Relaxed structures from a DFT study of an adlayer of N(CH3)2 on Si-terminated NiSi2(111)

They can include metastable forms and reference structures, such as a clean host or a free molecule. Learned potentials proposed many of the starting structures, and made any amorphous part.

A slab (C16H48N8Ni36Si72), relaxed in rev-vdW-DF2 with the first 54 atoms held:
180
Lattice="11.5344 0 0 -5.7672 9.9891 0 0 0 27.5" pbc="T T F"
Si 0 2.22 6
Si 3.845 2.22 6
Si 7.69 2.22 6
Si -1.922 5.55 6
Si 1.922 5.55 6
Si 5.767 5.55 6
Si -3.845 8.879 6
Si 0 8.879 6
Si 3.845 8.879 6
Ni 1.922 1.11 6.785
Ni 5.767 1.11 6.785
Ni 9.612 1.11 6.785
Ni 0 4.44 6.785
Ni 3.845 4.44 6.785
Ni 7.69 4.44 6.785
Ni -1.922 7.769 6.785
Ni 1.922 7.769 6.785
Ni 5.767 7.769 6.785
Si 0 0 7.57
Si 3.845 0 7.57
Si 7.69 0 7.57
Si -1.922 3.33 7.57
Si 1.922 3.33 7.57
Si 5.767 3.33 7.57
Si -3.845 6.659 7.57
Si 0 6.659 7.57
Si 3.845 6.659 7.57
Si 1.922 1.11 9.139
Si 5.767 1.11 9.139
Si 9.612 1.11 9.139
Si 0 4.44 9.139
Si 3.845 4.44 9.139
Si 7.69 4.44 9.139
Si -1.922 7.769 9.139
Si 1.922 7.769 9.139
Si 5.767 7.769 9.139
Ni 0 0 9.924
Ni 3.845 0 9.924
Ni 7.69 0 9.924
Ni -1.922 3.33 9.924
Ni 1.922 3.33 9.924
Ni 5.767 3.33 9.924
Ni -3.845 6.659 9.924
Ni 0 6.659 9.924
Ni 3.845 6.659 9.924
Si 0 2.22 10.709
Si 3.845 2.22 10.709
Si 7.69 2.22 10.709
Si -1.922 5.55 10.709
Si 1.922 5.55 10.709
Si 5.767 5.55 10.709
Si -3.845 8.879 10.709
Si 0 8.879 10.709
Si 3.845 8.879 10.709
Si 7.699 0.021 12.296
Si -1.913 3.311 12.279
Si 1.962 3.281 12.293
Si 5.795 3.303 12.294
Si -3.818 6.628 12.284
Si 0.019 6.635 12.278
Si 3.886 6.638 12.312
Si -5.742 9.98 12.284
Si -1.904 9.977 12.273
Ni 0.014 2.2 13.037
Ni -1.896 5.527 13.043
Ni 1.952 5.493 13.029
Ni -3.815 8.863 13.02
Ni -0.005 8.88 13.012
Ni 3.871 8.905 13.044
Ni 3.892 2.175 13.063
Ni 7.704 2.228 13.102
Ni 5.817 5.506 13.064
Si 1.925 7.753 13.68
Si 1.949 1.096 13.837
Si 3.899 4.388 13.838
Si 5.808 7.733 13.795
Si 0.014 4.4 13.898
Si -1.91 7.743 13.881
Si 5.809 1.089 13.972
Si 9.62 1.136 13.951
Si 7.732 4.423 14.029
Si 0.026 2.207 15.439
Si 2.006 5.411 15.425
Si -1.891 5.502 15.416
Si -3.776 8.816 15.429
Si -0.017 8.855 15.421
Si 3.814 8.875 15.431
Si 3.938 2.111 15.604
Si 7.731 2.242 15.575
Si 5.89 5.472 15.593
Ni 1.895 7.675 15.881
Ni 5.794 7.723 16.047
Ni 1.979 1.067 16.081
Ni 3.973 4.32 16.084
Ni 0.054 4.378 16.216
Ni -1.944 7.706 16.192
Ni 5.835 0.994 16.279
Ni 9.627 1.062 16.28
Ni 7.829 4.494 16.407
Si -5.704 9.888 16.624
Si 0.014 6.624 16.666
Si 3.84 6.655 16.679
Si 1.998 3.341 17.074
Si 1.965 9.717 17.077
Si 5.934 3.207 17.233
Si -1.95 9.848 17.177
Si 7.556 6.827 17.385
Si -1.717 3.973 17.698
N 9.774 2.169 18.05
H 7.742 1.656 18.293
H 0.301 2.124 18.372
N 3.578 6.595 18.394
H 1.597 7.154 18.413
H 1.809 1.248 18.504
H 1.851 5.414 18.544
H -4.571 9.611 18.606
H 3.897 2.175 18.748
H -0.057 8.963 18.747
C -0.604 1.748 18.843
H 4.173 4.633 18.812
H 5.464 5.834 18.79
C 2.235 6.39 18.846
H 5.441 8.335 18.787
N 2.002 9.253 18.801
H 10.989 0.657 18.893
C 8.569 2.055 18.87
N 2.164 3.304 18.85
H -1.603 6.72 18.893
N -2.496 9.792 18.879
C 1.933 0.311 19.036
N 6.02 3.043 18.999
H 5.498 1.028 19.057
C 4.428 5.66 19.073
H 0.015 6.045 19.105
N 7.168 7.183 19.131
H 8.255 3.036 19.213
H 4.027 9.468 19.281
N -1.559 4.643 19.387
H 6.915 4.863 19.377
C 3.285 2.684 19.484
H 0.393 4.185 19.514
C -1.017 5.995 19.477
C 0.772 8.921 19.465
C 6.039 7.955 19.62
H 8.758 1.425 19.736
C 5.858 1.814 19.721
C 3.088 9.18 19.746
H -0.65 2.121 19.87
C 1.308 3.759 19.912
C 6.487 4.031 19.926
H 2.203 6.445 19.949
H 0.787 7.913 19.906
H 3.88 3.424 20.037
H -3.108 5.777 20.035
H 1.682 0.471 20.097
H 3.214 8.163 20.145
H -1.429 8.372 20.069
H 6.813 1.499 20.171
H 2.947 1.953 20.236
H 4.313 5.784 20.166
H 5.393 7.328 20.249
C -1.99 9.302 20.151
C -3.75 6.601 20.316
H 6.36 8.783 20.272
H 0.58 9.602 20.305
H -1.003 6.329 20.526
H 5.162 1.936 20.571
H 1.054 2.907 20.572
H 7.26 3.613 20.595
H 5.688 4.385 20.603
H 1.83 4.494 20.552
H 2.9 9.838 20.623
H 4.402 0.057 20.673
C -1.662 4.087 20.742
H 9.479 3.071 20.77
H -2.838 9.104 20.817
H -3.181 7.335 20.903
H 7 6.214 20.992
H -0.681 4.081 21.251
H -2.329 4.706 21.369

A slab (C18H54N9Ni36Si72), relaxed in rev-vdW-DF2 with the first 54 atoms held:
189
Lattice="11.5344 0 0 -5.7672 9.9891 0 0 0 27.5" pbc="T T F"
Si 0 2.22 6
Si 3.845 2.22 6
Si 7.69 2.22 6
Si -1.922 5.55 6
Si 1.922 5.55 6
Si 5.767 5.55 6
Si -3.845 8.879 6
Si 0 8.879 6
Si 3.845 8.879 6
Ni 1.922 1.11 6.785
Ni 5.767 1.11 6.785
Ni 9.612 1.11 6.785
Ni 0 4.44 6.785
Ni 3.845 4.44 6.785
Ni 7.69 4.44 6.785
Ni -1.922 7.769 6.785
Ni 1.922 7.769 6.785
Ni 5.767 7.769 6.785
Si 0 0 7.57
Si 3.845 0 7.57
Si 7.69 0 7.57
Si -1.922 3.33 7.57
Si 1.922 3.33 7.57
Si 5.767 3.33 7.57
Si -3.845 6.659 7.57
Si 0 6.659 7.57
Si 3.845 6.659 7.57
Si 1.922 1.11 9.139
Si 5.767 1.11 9.139
Si 9.612 1.11 9.139
Si 0 4.44 9.139
Si 3.845 4.44 9.139
Si 7.69 4.44 9.139
Si -1.922 7.769 9.139
Si 1.922 7.769 9.139
Si 5.767 7.769 9.139
Ni 0 0 9.924
Ni 3.845 0 9.924
Ni 7.69 0 9.924
Ni -1.922 3.33 9.924
Ni 1.922 3.33 9.924
Ni 5.767 3.33 9.924
Ni -3.845 6.659 9.924
Ni 0 6.659 9.924
Ni 3.845 6.659 9.924
Si 0 2.22 10.709
Si 3.845 2.22 10.709
Si 7.69 2.22 10.709
Si -1.922 5.55 10.709
Si 1.922 5.55 10.709
Si 5.767 5.55 10.709
Si -3.845 8.879 10.709
Si 0 8.879 10.709
Si 3.845 8.879 10.709
Si -1.899 3.305 12.302
Si 1.946 3.298 12.297
Si 5.789 3.31 12.292
Si 3.867 6.649 12.284
Si -3.798 6.678 12.296
Si 0.016 6.671 12.295
Si -5.734 9.96 12.297
Si -1.895 9.983 12.295
Si 1.933 9.963 12.288
Ni 0.036 2.177 13.041
Ni 7.691 2.182 13.028
Ni -1.891 5.549 13.042
Ni 1.939 5.541 13.012
Ni 5.811 5.564 13.01
Ni 3.864 8.847 13.043
Ni 0.013 8.887 13.046
Ni 3.878 2.196 13.06
Ni -3.798 8.89 13.062
Si 3.868 4.438 13.746
Si 9.623 1.084 13.823
Si 0.037 4.412 13.821
Si 7.707 4.412 13.785
Si -1.885 7.783 13.944
Si 1.903 7.766 13.875
Si 5.828 7.784 13.872
Si 1.967 1.095 13.97
Si 5.779 1.075 13.992
Si -1.887 5.519 15.447
Si 1.914 5.531 15.448
Si 5.858 5.549 15.424
Si 3.863 8.845 15.448
Si 0.045 2.123 15.485
Si 7.668 2.145 15.483
Si 3.895 2.218 15.537
Si -3.74 8.908 15.604
Si 0.006 8.886 15.614
Ni 7.732 4.369 16.022
Ni 3.915 4.486 15.954
Ni 9.607 1.044 16.072
Ni 0.042 4.35 16.079
Ni 1.915 7.737 16.134
Ni -1.874 7.744 16.23
Ni 5.86 7.775 16.153
Ni 2 1.128 16.29
Ni 5.765 1.106 16.319
Si 3.907 6.682 16.74
Si 9.634 3.248 16.787
Si 2.036 3.406 16.979
Si 5.734 3.404 17.032
Si 7.743 6.532 16.974
Si 5.755 9.934 17.04
Si 1.994 9.902 17.098
Si -0.211 6.382 17.202
Si 3.863 0.069 17.44
H 1.667 5.94 18.436
N 2.409 3.983 18.609
H 3.391 5.863 18.568
H 0.557 2.071 18.731
N 7.812 6.185 18.672
N 11.254 0.165 18.763
N 5.51 3.706 18.755
H -2.283 4.675 18.791
H 5.335 5.815 18.813
N 2.222 9.734 18.837
C 2.453 5.368 18.932
N -0.52 5.94 18.893
H 0.115 3.945 18.953
H 7.611 4.093 18.99
H 1.35 7.831 18.961
H -1.171 2.079 19.098
H -4.191 8.145 19.101
N 3.815 0.043 19.247
H 5.938 1.73 19.173
H 8.232 1.8 19.166
C 8.281 4.926 19.22
C -0.233 1.519 19.263
H -1.368 7.787 19.318
H 5.089 8.166 19.25
H 3.074 2.17 19.354
H 1.735 0.243 19.478
C 5.365 4.945 19.479
C 2.078 8.447 19.5
C -0.185 4.739 19.633
C -4.062 7.196 19.629
H 3.013 7.869 19.551
H 0.102 9.714 19.576
C 8.205 0.859 19.734
C 5.799 2.672 19.704
C 2.633 3.098 19.72
C 5.19 9.139 19.745
C -0.904 6.947 19.843
H 2.402 5.545 20.017
C 2.632 0.113 20.085
H 4.466 4.933 20.112
C -0.821 9.862 20.141
H -1.058 4.406 20.22
H 6.21 5.064 20.175
H 6.538 6.976 20.174
H 9.144 0.791 20.299
H 0 1.529 20.342
H 1.703 2.88 20.276
H 6.706 2.913 20.293
H 8.395 5.022 20.31
H 4.263 9.335 20.291
H 4.979 2.567 20.431
H 3.324 3.548 20.445
H 0.613 4.931 20.37
H -3.28 7.318 20.389
H -0.037 7.282 20.436
H 7.401 0.916 20.487
H 1.718 8.593 20.535
H 5.991 9.076 20.507
H -1.62 6.526 20.57
H -3.224 9.194 20.702
H 5.05 0.743 20.809
H 2.713 0.947 20.808
H -0.985 9.009 20.816
H 9.282 3.005 21.662
H 4.408 6.264 22.116
H 3.46 7.759 22.268
N 2.344 5.99 22.414
C 8.794 3.156 22.639
H 7.885 2.524 22.686
H 2.477 5.008 22.664
C 3.573 6.734 22.657
N 8.532 4.57 22.819
H 0.978 7.543 22.758
H 6.473 4.232 22.972
C 7.328 4.939 22.964
H 0.31 5.909 22.957
H 7.103 6.006 23.084
C 1.198 6.531 23.136
H 9.511 2.823 23.405
H 3.847 6.813 23.732
H 1.361 6.612 24.232

A slab (C18H54N9Ni36Si72), relaxed in rev-vdW-DF2 with the first 54 atoms held:
189
Lattice="11.5344 0 0 -5.7672 9.9891 0 0 0 27.5" pbc="T T F"
Si 0 2.22 6
Si 3.845 2.22 6
Si 7.69 2.22 6
Si -1.922 5.55 6
Si 1.922 5.55 6
Si 5.767 5.55 6
Si -3.845 8.879 6
Si 0 8.879 6
Si 3.845 8.879 6
Ni 1.922 1.11 6.785
Ni 5.767 1.11 6.785
Ni 9.612 1.11 6.785
Ni 0 4.44 6.785
Ni 3.845 4.44 6.785
Ni 7.69 4.44 6.785
Ni -1.922 7.769 6.785
Ni 1.922 7.769 6.785
Ni 5.767 7.769 6.785
Si 0 0 7.57
Si 3.845 0 7.57
Si 7.69 0 7.57
Si -1.922 3.33 7.57
Si 1.922 3.33 7.57
Si 5.767 3.33 7.57
Si -3.845 6.659 7.57
Si 0 6.659 7.57
Si 3.845 6.659 7.57
Si 1.922 1.11 9.139
Si 5.767 1.11 9.139
Si 9.612 1.11 9.139
Si 0 4.44 9.139
Si 3.845 4.44 9.139
Si 7.69 4.44 9.139
Si -1.922 7.769 9.139
Si 1.922 7.769 9.139
Si 5.767 7.769 9.139
Ni 0 0 9.924
Ni 3.845 0 9.924
Ni 7.69 0 9.924
Ni -1.922 3.33 9.924
Ni 1.922 3.33 9.924
Ni 5.767 3.33 9.924
Ni -3.845 6.659 9.924
Ni 0 6.659 9.924
Ni 3.845 6.659 9.924
Si 0 2.22 10.709
Si 3.845 2.22 10.709
Si 7.69 2.22 10.709
Si -1.922 5.55 10.709
Si 1.922 5.55 10.709
Si 5.767 5.55 10.709
Si -3.845 8.879 10.709
Si 0 8.879 10.709
Si 3.845 8.879 10.709
Si -1.891 3.311 12.292
Si 1.963 3.333 12.302
Si 5.79 3.313 12.301
Si -3.831 6.658 12.275
Si 0.014 6.658 12.283
Si 3.855 6.662 12.264
Si -5.744 9.96 12.287
Si -1.916 9.956 12.331
Si 1.929 9.951 12.282
Ni 0.055 2.203 13.015
Ni 7.719 2.181 13.027
Ni -1.909 5.549 13.008
Ni 5.782 5.582 13.035
Ni 3.856 8.849 13.02
Ni 3.876 2.196 13.086
Ni 1.937 5.594 13.069
Ni -3.861 8.836 13.08
Ni 0.029 8.844 13.056
Si 3.858 4.465 13.748
Si 9.66 1.079 13.808
Si 0.035 4.438 13.784
Si 7.68 4.431 13.765
Si 1.939 1.048 13.916
Si 5.807 1.047 13.902
Si -1.909 7.769 13.872
Si 1.933 7.776 14.044
Si 5.751 7.76 14.026
Si 0.093 2.15 15.42
Si 7.734 2.102 15.432
Si -1.914 5.531 15.381
Si 3.846 8.878 15.377
Si 5.713 5.558 15.496
Si 3.884 2.046 15.553
Si 1.986 5.614 15.606
Si -3.924 8.773 15.631
Si 0.009 8.791 15.576
Ni 3.85 4.294 15.93
Ni 0.022 4.429 16.013
Ni 7.671 4.362 15.988
Ni 9.738 1.06 16.062
Ni -1.939 7.725 16.125
Ni 1.943 0.979 16.209
Ni 5.859 0.982 16.181
Ni 1.969 7.821 16.441
Ni 5.626 7.792 16.412
Si -1.905 3.316 16.613
Si 1.92 3.287 16.8
Si 5.754 3.17 16.899
Si 7.752 6.465 16.942
Si -0.171 6.498 17.146
Si 7.951 0.107 17.22
Si -1.915 9.914 17.201
Si 11.468 0.001 17.417
Si 3.751 7.589 17.853
H 4.03 5.194 18.021
H 5.728 5.665 18.185
H 7.287 2.596 18.343
H -0.596 2.346 18.39
H 9.011 2.755 18.409
N 2.117 3.376 18.514
N 5.306 3.602 18.548
H 0.317 8.856 18.511
C 4.958 4.997 18.599
H -0.062 4.074 18.654
N -3.673 6.448 18.677
H -3.561 8.535 18.747
N 8.264 0.816 18.843
H 1.85 5.42 18.774
N -0.564 6.088 18.812
H 1.99 1.333 18.866
C 8.147 2.224 18.908
N -1.542 9.781 18.945
H 7.581 4.416 18.998
H 6.19 0.54 19.054
H 3.607 2.016 19.058
H -1.749 4.373 19.101
N -0.138 0.461 19.164
C 2.547 2.207 19.219
C -0.716 4.718 19.233
H 6.409 7.855 19.179
C -0.13 9.601 19.191
H 1.393 7.416 19.324
C -4.04 7.699 19.272
C -0.424 1.867 19.357
C 2.12 4.533 19.351
H -1.482 7.854 19.412
H 4.79 5.283 19.634
C 7.651 5.337 19.575
N 3.478 7.36 19.594
H 5.575 1.938 19.822
H 3.092 4.691 19.826
H 0.411 2.372 19.857
H 8.13 2.587 19.95
C 5.48 3.023 19.871
C -1.053 6.961 19.854
H 10.238 2.021 20.005
H 2.491 0.034 20.141
C 2.122 7.314 20.128
H 3.353 9.377 20.117
C 8.477 0.26 20.17
H 1.402 4.407 20.18
H 6.727 5.458 20.16
H 0.018 9.245 20.216
C -2.202 9.922 20.235
H 2.368 2.343 20.299
H -0.478 4.615 20.308
H 8.456 5.23 20.316
H -3.745 7.724 20.332
H 6.361 3.409 20.411
H -1.835 6.459 20.435
H 4.597 3.246 20.494
H 5.412 7.094 20.463
C -5.635 9.961 20.514
H -0.262 7.221 20.583
H 6.164 8.915 20.576
H 7.524 0.005 20.659
H 1.944 6.366 20.656
C 4.36 7.145 20.737
H 3.956 0.8 20.796
H 8.925 1.021 20.823
H 1.972 8.107 20.874
H -2.005 9.033 20.861
H 0.941 0.568 20.978
H 10.787 0.14 21.155
H 4.09 6.2 21.249
H 4.22 7.95 21.481
N 8.285 3.01 22.107
H -1.774 4.49 22.247
H 6.744 1.608 22.336
C 8.901 4.089 22.809
C 7.213 2.454 22.867
H 8.195 4.94 22.998
H 6.405 3.2 23.087
H 9.264 3.793 23.823
H 7.541 2.087 23.87
